Relaxed structures: P63mc BeO(11-20) on F-43m BP(110)

2 cells of BeO(11-20) on 3 of BP(110), with [0001] along [001]; the film is strained by +3.7% and +3.1% in the plane and −1.1% along its normal. The learned potential PET-MAD placed the film on the substrate, for up to three pairs of terminations. DFT then relaxed up to 6 Å on each side of the interface, with the rest of the substrate held and the rest of the film rigid, and the same atoms of each slab alone.

The strained slab of P63mc BeO(11-20) alone (48 Be and 48 O atoms), relaxed in r2SCAN+rVV10:
96
Lattice="0 4.527 0 -9.6031 0 0 0 0 28" pbc="T T F"
O -6.104 0.467 6.759
O -1.302 0.467 6.759
O -7.565 2.73 6.759
O -2.763 2.73 6.759
Be -6.222 1.989 6.925
Be -1.421 1.989 6.925
Be -7.447 4.252 6.925
Be -2.645 4.252 6.925
O -8.45 0.41 7.989
O -3.648 0.41 7.989
Be -8.45 2.121 7.96
Be -3.648 2.121 7.96
O -5.219 2.673 7.989
O -0.417 2.673 7.989
Be -5.219 4.385 7.96
Be -0.417 4.385 7.96
O -6.044 0.408 9.358
O -1.242 0.408 9.358
Be -6.035 2.114 9.369
Be -1.234 2.114 9.369
O -7.625 2.672 9.358
O -2.824 2.671 9.358
Be -7.634 4.377 9.369
Be -2.832 4.377 9.369
O -8.45 0.409 10.676
O -3.648 0.41 10.676
Be -8.434 2.115 10.673
Be -3.632 2.115 10.673
O -5.22 2.673 10.676
O -0.418 2.673 10.676
Be -5.235 4.379 10.673
Be -0.433 4.379 10.673
O -6.047 0.408 12.004
O -1.245 0.408 12.004
Be -6.033 2.114 12.004
Be -1.231 2.114 12.004
O -7.625 2.671 12.004
O -2.823 2.671 12.004
Be -7.634 4.377 12.004
Be -2.832 4.377 12.004
O -8.447 0.408 13.333
O -3.646 0.408 13.333
Be -8.434 2.114 13.333
Be -3.632 2.114 13.333
O -5.224 2.671 13.333
O -0.422 2.671 13.333
Be -5.233 4.377 13.333
Be -0.431 4.377 13.333
O -6.047 0.408 14.663
O -1.245 0.408 14.663
Be -6.033 2.114 14.663
Be -1.231 2.114 14.663
O -7.625 2.671 14.663
O -2.823 2.671 14.663
Be -7.634 4.377 14.663
Be -2.832 4.377 14.663
O -8.447 0.408 15.992
O -3.646 0.408 15.992
Be -8.434 2.114 15.993
Be -3.632 2.114 15.993
O -5.224 2.671 15.992
O -0.422 2.671 15.992
Be -5.233 4.377 15.992
Be -0.431 4.377 15.992
O -6.047 0.408 17.322
O -1.245 0.408 17.322
Be -6.033 2.114 17.322
Be -1.231 2.114 17.322
O -7.625 2.671 17.322
O -2.823 2.671 17.322
Be -7.634 4.377 17.322
Be -2.832 4.377 17.322
O -8.444 0.407 18.639
O -3.642 0.407 18.639
Be -8.438 2.11 18.624
Be -3.637 2.11 18.624
O -5.226 2.671 18.639
O -0.424 2.671 18.639
Be -5.231 4.374 18.624
Be -0.43 4.374 18.624
O -6.051 0.412 20.001
O -1.249 0.412 20.001
Be -6.05 2.12 20.028
Be -1.248 2.12 20.028
O -7.619 2.673 20.003
O -2.818 2.673 20.003
Be -7.62 4.383 20.027
Be -2.818 4.383 20.027
Be -8.623 1.991 21.065
Be -3.821 1.991 21.065
Be -5.046 4.255 21.062
Be -0.245 4.255 21.062
O -8.503 0.469 21.234
O -3.702 0.469 21.234
O -5.166 2.732 21.234
O -0.365 2.732 21.234
